Relaxed structures from a DFT study of the ligand transfer F* + HI → I* + HF, which hands I to a top Hf atom (originally bonded to 5 F and 3 O) on fluorinated monoclinic HfO2(-111), with 18.3 F per nm²

They can include metastable forms and reference structures, such as a clean host or a free molecule. Learned potentials proposed many of the starting structures, and made any amorphous part.

A slab (F48HHf36IO48), relaxed in r2SCAN+rVV10 with the first 48 atoms held:
134
Lattice="11.8704 0 0 -4.9449 11.0328 0 0 0 25" pbc="T T F"
F 9.338 1.95 6.002
F 3.736 5.632 6
F -1.868 9.308 6
F 6.496 1.331 6.55
F 0.893 5.012 6.549
F 7.156 8.689 6.55
F 2.478 2.904 6.79
F 8.741 6.584 6.793
F 3.136 10.257 6.793
F -0.059 2.375 6.91
F 6.208 6.051 6.912
F 0.603 9.726 6.913
F 7.902 3.656 7.112
F 2.297 7.333 7.113
F -3.308 11.009 7.113
F 10.588 0.273 7.436
F 4.982 3.952 7.436
F -0.624 7.63 7.437
O 4.238 0.622 7.831
Hf 9.644 2.478 7.787
O -1.368 4.301 7.831
Hf 4.039 6.155 7.787
O 4.898 7.978 7.832
Hf -1.566 9.832 7.787
Hf 6.326 0.195 8.047
Hf 0.721 3.875 8.045
Hf 6.986 7.552 8.046
Hf 3.796 2.488 8.232
Hf -1.809 6.166 8.234
Hf 4.457 9.844 8.233
F 8.348 0.873 8.5
F 2.743 4.551 8.499
F -2.862 8.229 8.502
Hf 0.484 0.349 8.714
Hf 6.749 4.027 8.713
Hf 1.143 7.705 8.713
F 1.806 2.053 8.871
O 5.873 2.157 8.941
F 8.072 5.729 8.873
O 0.267 5.835 8.941
F 2.467 9.407 8.875
O 6.533 9.512 8.942
O -0.677 2.062 9.205
O 5.588 5.74 9.205
O -0.017 9.419 9.206
O 8.494 3.226 9.455
O 2.889 6.904 9.455
O -2.716 10.583 9.456
O 3.812 2.91 10.169
O -1.793 6.594 10.168
O 4.473 10.267 10.18
O 6.608 0.205 10.492
O 0.994 3.878 10.473
O 7.259 7.563 10.482
O 0.21 0.251 10.818
O 6.478 3.924 10.816
O 0.871 7.608 10.815
Hf 5.501 1.973 11.092
Hf -0.101 5.649 11.085
Hf 6.16 9.33 11.102
O 4.21 0.42 11.267
Hf -0.293 2.312 11.296
O -1.398 4.097 11.258
Hf 5.972 5.99 11.295
O 4.87 7.775 11.278
Hf 0.371 9.669 11.3
O 9.631 1.684 11.538
Hf 8.532 3.473 11.508
O 4.025 5.36 11.526
Hf 2.922 7.144 11.511
O -1.575 9.041 11.539
Hf -2.679 10.827 11.514
Hf 8.352 0.123 11.734
Hf 2.739 3.809 11.712
Hf -2.864 7.486 11.711
O 1.762 1.852 11.984
O 8.024 5.531 11.979
O 2.428 9.201 11.991
O 1.634 5.578 12.324
O -3.961 9.261 12.336
O 7.248 1.899 12.351
O 4.431 2.868 12.634
O -1.174 6.533 12.633
O 5.09 10.214 12.673
O -0.255 2.583 13.345
O 5.996 6.22 13.348
O 0.411 9.927 13.35
O 2.643 0.05 13.612
O 8.908 3.732 13.6
O 3.287 7.366 13.605
O -3.233 7.293 13.844
F 0.164 0.076 13.92
O 2.367 3.631 13.851
F 6.433 3.729 13.94
F 0.819 7.411 13.931
O 3.028 10.964 13.88
Hf 1.489 1.77 14.078
Hf 7.753 5.441 14.079
Hf 2.15 9.104 14.083
F 5.483 1.242 14.318
F -0.109 4.904 14.321
F 6.181 8.55 14.307
Hf 4.434 3.293 14.58
Hf -1.164 6.957 14.571
Hf 5.126 10.64 14.624
Hf 7.532 1.917 14.695
Hf -3.664 9.258 14.742
Hf 1.921 5.594 14.751
O 9.61 1.488 14.899
O -1.57 8.834 14.927
Hf -1.411 3.312 15.033
O 4.002 5.163 14.974
Hf 4.859 6.982 15.033
Hf -0.74 10.667 15.043
F 3.942 9.119 15.321
F 3.236 1.834 15.38
F -2.357 5.494 15.376
F 0.325 2.108 15.685
F 6.609 5.814 15.689
F 1.011 9.486 15.694
F 8.32 3.369 15.898
F 2.701 7.074 15.914
F -2.834 10.713 15.925
F 5.727 2.926 16.033
F 0.162 6.556 16.015
F 6.574 10.167 15.968
F 7.273 0.826 16.224
F 1.749 4.441 16.242
F 8.098 8.082 16.231
F 4.533 0.16 16.826
F -1.099 3.809 16.825
F 5.182 7.506 16.822
I 4.391 11.014 18.153
H 5.763 10.311 18.644

A slab (F48HHf36IO48), relaxed in r2SCAN+rVV10 with the first 48 atoms held:
134
Lattice="11.8704 0 0 -4.9449 11.0328 0 0 0 25" pbc="T T F"
F 9.338 1.95 6.002
F 3.736 5.632 6
F -1.868 9.308 6
F 6.496 1.331 6.55
F 0.893 5.012 6.549
F 7.156 8.689 6.55
F 2.478 2.904 6.79
F 8.741 6.584 6.793
F 3.136 10.257 6.793
F -0.059 2.375 6.91
F 6.208 6.051 6.912
F 0.603 9.726 6.913
F 7.902 3.656 7.112
F 2.297 7.333 7.113
F -3.308 11.009 7.113
F 10.588 0.273 7.436
F 4.982 3.952 7.436
F -0.624 7.63 7.437
O 4.238 0.622 7.831
Hf 9.644 2.478 7.787
O -1.368 4.301 7.831
Hf 4.039 6.155 7.787
O 4.898 7.978 7.832
Hf -1.566 9.832 7.787
Hf 6.326 0.195 8.047
Hf 0.721 3.875 8.045
Hf 6.986 7.552 8.046
Hf 3.796 2.488 8.232
Hf -1.809 6.166 8.234
Hf 4.457 9.844 8.233
F 8.348 0.873 8.5
F 2.743 4.551 8.499
F -2.862 8.229 8.502
Hf 0.484 0.349 8.714
Hf 6.749 4.027 8.713
Hf 1.143 7.705 8.713
F 1.806 2.053 8.871
O 5.873 2.157 8.941
F 8.072 5.729 8.873
O 0.267 5.835 8.941
F 2.467 9.407 8.875
O 6.533 9.512 8.942
O -0.677 2.062 9.205
O 5.588 5.74 9.205
O -0.017 9.419 9.206
O 8.494 3.226 9.455
O 2.889 6.904 9.455
O -2.716 10.583 9.456
O 3.811 2.912 10.172
O -1.794 6.591 10.171
O 4.471 10.27 10.172
O 6.601 0.202 10.479
O 0.998 3.88 10.481
O 7.26 7.555 10.478
O 0.211 0.252 10.816
O 6.477 3.929 10.815
O 0.872 7.606 10.816
Hf 5.504 1.972 11.09
Hf -0.103 5.65 11.09
Hf 6.163 9.327 11.088
O 4.211 0.42 11.272
Hf -0.291 2.312 11.298
O -1.394 4.097 11.267
Hf 5.972 5.988 11.298
O 4.87 7.774 11.269
Hf 0.368 9.666 11.298
O 9.633 1.684 11.538
Hf 8.53 3.47 11.514
O 4.024 5.361 11.535
Hf 2.925 7.148 11.511
O -1.579 9.039 11.534
Hf -2.681 10.824 11.513
Hf 8.343 0.131 11.717
Hf 2.74 3.806 11.719
Hf -2.868 7.486 11.716
O 1.762 1.85 11.99
O 8.025 5.529 11.989
O 2.422 9.206 11.989
O 7.246 1.904 12.33
O 1.639 5.579 12.338
O -3.968 9.256 12.329
O 4.436 2.865 12.642
O -1.175 6.542 12.636
O 5.091 10.217 12.638
O -0.259 2.559 13.353
O 6.001 6.228 13.353
O 0.397 9.906 13.353
O 2.644 0.037 13.603
O 8.919 3.729 13.607
O 3.309 7.398 13.605
F 0.167 0.053 13.936
O 2.37 3.618 13.862
F 6.44 3.727 13.944
O -3.24 7.299 13.858
F 0.828 7.409 13.935
O 3.028 10.976 13.86
Hf 1.493 1.753 14.087
Hf 7.756 5.437 14.087
Hf 2.151 9.112 14.088
F 5.509 1.212 14.315
F -0.114 4.903 14.313
F 6.157 8.57 14.315
Hf 4.45 3.287 14.58
Hf -1.165 6.965 14.575
Hf 5.105 10.64 14.574
Hf 1.919 5.588 14.738
Hf 7.524 1.899 14.77
Hf -3.69 9.258 14.764
O 9.615 1.478 14.963
Hf -1.406 3.305 15.034
O 4.002 5.154 14.971
Hf 4.855 6.979 15.039
O -1.602 8.835 14.968
Hf -0.75 10.659 15.034
F 3.272 1.802 15.346
F -2.354 5.505 15.381
F 3.914 9.18 15.374
F 0.338 2.122 15.69
F 6.602 5.803 15.693
F 1.001 9.484 15.691
F 8.324 3.386 15.912
F 2.704 7.072 15.9
F -2.898 10.748 15.905
F 5.784 2.857 16.015
F 0.154 6.563 16.017
F 6.435 10.22 16.012
F 1.714 4.459 16.238
F 7.371 0.751 16.262
F 8.02 8.109 16.255
F 4.512 0.137 16.824
F -1.084 3.82 16.825
F 5.168 7.506 16.822
H 1.192 3.251 18.57
I 2.482 2.302 18.779

A slab (F48HHf36IO48), relaxed in r2SCAN+rVV10 with the first 48 atoms held:
134
Lattice="11.8704 0 0 -4.9449 11.0328 0 0 0 25" pbc="T T F"
F 9.338 1.95 6.002
F 3.736 5.632 6
F -1.868 9.308 6
F 6.496 1.331 6.55
F 0.893 5.012 6.549
F 7.156 8.689 6.55
F 2.478 2.904 6.79
F 8.741 6.584 6.793
F 3.136 10.257 6.793
F -0.059 2.375 6.91
F 6.208 6.051 6.912
F 0.603 9.726 6.913
F 7.902 3.656 7.112
F 2.297 7.333 7.113
F -3.308 11.009 7.113
F 10.588 0.273 7.436
F 4.982 3.952 7.436
F -0.624 7.63 7.437
O 4.238 0.622 7.831
Hf 9.644 2.478 7.787
O -1.368 4.301 7.831
Hf 4.039 6.155 7.787
O 4.898 7.978 7.832
Hf -1.566 9.832 7.787
Hf 6.326 0.195 8.047
Hf 0.721 3.875 8.045
Hf 6.986 7.552 8.046
Hf 3.796 2.488 8.232
Hf -1.809 6.166 8.234
Hf 4.457 9.844 8.233
F 8.348 0.873 8.5
F 2.743 4.551 8.499
F -2.862 8.229 8.502
Hf 0.484 0.349 8.714
Hf 6.749 4.027 8.713
Hf 1.143 7.705 8.713
F 1.806 2.053 8.871
O 5.873 2.157 8.941
F 8.072 5.729 8.873
O 0.267 5.835 8.941
F 2.467 9.407 8.875
O 6.533 9.512 8.942
O -0.677 2.062 9.205
O 5.588 5.74 9.205
O -0.017 9.419 9.206
O 8.494 3.226 9.455
O 2.889 6.904 9.455
O -2.716 10.583 9.456
O 3.811 2.911 10.17
O -1.793 6.594 10.169
O 4.473 10.267 10.178
O 6.606 0.204 10.488
O 0.994 3.878 10.475
O 7.259 7.561 10.48
O 0.21 0.251 10.817
O 6.477 3.925 10.816
O 0.871 7.607 10.815
Hf 5.502 1.973 11.091
Hf -0.101 5.649 11.086
Hf 6.162 9.329 11.098
O 4.211 0.42 11.269
Hf -0.293 2.312 11.297
O -1.397 4.097 11.26
Hf 5.972 5.989 11.295
O 4.87 7.775 11.276
Hf 0.37 9.667 11.3
O 9.63 1.684 11.538
Hf 8.532 3.472 11.51
O 4.024 5.361 11.529
Hf 2.922 7.145 11.512
O -1.576 9.041 11.538
Hf -2.68 10.827 11.514
Hf 8.349 0.125 11.728
Hf 2.737 3.809 11.712
Hf -2.865 7.487 11.712
O 1.761 1.852 11.985
O 8.023 5.531 11.98
O 2.424 9.201 11.99
O 7.247 1.9 12.347
O 1.635 5.579 12.327
O -3.962 9.26 12.334
O 4.431 2.87 12.633
O -1.175 6.535 12.634
O 5.091 10.215 12.664
O -0.257 2.575 13.348
O 5.996 6.222 13.349
O 0.407 9.919 13.352
O 2.645 0.049 13.611
O 8.913 3.736 13.601
O 3.296 7.381 13.607
O -3.235 7.294 13.845
F 0.166 0.068 13.922
O 2.366 3.627 13.852
F 6.435 3.73 13.937
F 0.823 7.407 13.934
O 3.027 10.963 13.867
Hf 1.489 1.766 14.082
Hf 7.753 5.441 14.08
Hf 2.15 9.106 14.087
F 5.479 1.233 14.305
F -0.112 4.898 14.318
F 6.171 8.553 14.305
Hf 4.437 3.29 14.575
Hf -1.164 6.956 14.572
Hf 5.119 10.638 14.608
Hf 7.523 1.907 14.709
Hf -3.671 9.256 14.747
Hf 1.917 5.586 14.757
O 9.606 1.482 14.903
O -1.579 8.831 14.939
Hf -1.413 3.305 15.035
O 4.002 5.158 14.973
Hf 4.857 6.981 15.033
Hf -0.743 10.661 15.04
F 3.239 1.835 15.38
F -2.36 5.499 15.379
F 3.931 9.144 15.352
F 0.322 2.104 15.688
F 6.606 5.803 15.689
F 1.001 9.474 15.694
F 8.322 3.36 15.903
F 2.705 7.069 15.914
F -2.848 10.721 15.92
F 5.749 2.897 16.019
F 0.168 6.545 16.013
F 6.552 10.168 15.972
F 7.283 0.782 16.21
F 1.748 4.428 16.244
F 8.077 8.082 16.233
F 4.531 0.163 16.821
F -1.095 3.82 16.822
F 5.183 7.503 16.819
I 9.706 0.055 18.307
H 8.306 0.815 18.569

A slab (F47Hf36IO48), relaxed in r2SCAN+rVV10 with the first 48 atoms held:
132
Lattice="11.8704 0 0 -4.9449 11.0328 0 0 0 25" pbc="T T F"
F 9.338 1.95 6.002
F 3.736 5.632 6
F -1.868 9.308 6
F 6.496 1.331 6.55
F 0.893 5.012 6.549
F 7.156 8.689 6.55
F 2.478 2.904 6.79
F 8.741 6.584 6.793
F 3.136 10.257 6.793
F -0.059 2.375 6.91
F 6.208 6.051 6.912
F 0.603 9.726 6.913
F 7.902 3.656 7.112
F 2.297 7.333 7.113
F -3.308 11.009 7.113
F 10.588 0.273 7.436
F 4.982 3.952 7.436
F -0.624 7.63 7.437
O 4.238 0.622 7.831
Hf 9.644 2.478 7.787
O -1.368 4.301 7.831
Hf 4.039 6.155 7.787
O 4.898 7.978 7.832
Hf -1.566 9.832 7.787
Hf 6.326 0.195 8.047
Hf 0.721 3.875 8.045
Hf 6.986 7.552 8.046
Hf 3.796 2.488 8.232
Hf -1.809 6.166 8.234
Hf 4.457 9.844 8.233
F 8.348 0.873 8.5
F 2.743 4.551 8.499
F -2.862 8.229 8.502
Hf 0.484 0.349 8.714
Hf 6.749 4.027 8.713
Hf 1.143 7.705 8.713
F 1.806 2.053 8.871
O 5.873 2.157 8.941
F 8.072 5.729 8.873
O 0.267 5.835 8.941
F 2.467 9.407 8.875
O 6.533 9.512 8.942
O -0.677 2.062 9.205
O 5.588 5.74 9.205
O -0.017 9.419 9.206
O 8.494 3.226 9.455
O 2.889 6.904 9.455
O -2.716 10.583 9.456
O 3.812 2.916 10.168
O -1.796 6.593 10.174
O 4.472 10.266 10.173
O 6.601 0.203 10.48
O 0.996 3.881 10.475
O 7.264 7.556 10.486
O 0.211 0.248 10.818
O 6.477 3.929 10.816
O 0.871 7.608 10.815
Hf 5.501 1.972 11.086
Hf -0.101 5.651 11.085
Hf 6.165 9.327 11.093
O 4.209 0.418 11.263
Hf -0.298 2.313 11.299
O -1.393 4.097 11.254
Hf 5.977 5.988 11.305
O 4.873 7.775 11.271
Hf 0.367 9.665 11.298
O 9.628 1.683 11.531
Hf 8.532 3.474 11.512
O 4.029 5.363 11.542
Hf 2.926 7.151 11.511
O -1.58 9.035 11.541
Hf -2.68 10.821 11.513
Hf 8.343 0.129 11.714
Hf 2.736 3.812 11.707
Hf -2.869 7.477 11.727
O 1.753 1.856 11.982
O 8.028 5.524 11.999
O 2.422 9.207 11.988
O 7.242 1.904 12.337
O 1.638 5.584 12.33
O -3.965 9.253 12.343
O 4.418 2.856 12.629
O -1.169 6.533 12.641
O 5.094 10.225 12.642
O -0.28 2.553 13.359
O 6.019 6.24 13.358
O 0.399 9.91 13.352
O 2.653 0.056 13.599
O 8.951 3.724 13.589
O 3.31 7.403 13.604
O 2.363 3.63 13.849
F 0.171 0.058 13.945
F 6.417 3.736 13.902
O -3.234 7.283 13.876
F 0.832 7.413 13.925
O 3.025 10.98 13.853
Hf 1.491 1.765 14.071
Hf 7.761 5.412 14.11
Hf 2.154 9.116 14.089
F 5.485 1.219 14.3
F 6.157 8.586 14.319
F -0.092 4.884 14.35
Hf 4.429 3.294 14.563
Hf -1.152 6.971 14.572
Hf 5.101 10.666 14.577
Hf 7.498 1.911 14.728
Hf 1.932 5.597 14.746
Hf -3.692 9.255 14.764
O 4.012 5.168 14.947
O 9.586 1.508 14.962
Hf 4.866 6.992 15.035
O -1.604 8.837 14.961
Hf -0.753 10.663 15.032
Hf -1.417 3.31 15.065
F 3.242 1.833 15.37
F -2.312 5.484 15.371
F 3.917 9.196 15.37
F 0.351 2.166 15.676
F 6.6 5.815 15.7
F 0.998 9.488 15.69
F 8.198 3.497 15.808
F 2.715 7.086 15.9
F -2.901 10.747 15.901
F 5.747 2.871 15.997
F 0.181 6.575 16.01
F 6.417 10.243 16.019
F 7.347 0.787 16.238
F 1.797 4.459 16.25
F 8.009 8.123 16.264
F 4.504 0.155 16.815
F 5.168 7.517 16.819
I -1.222 3.694 17.794
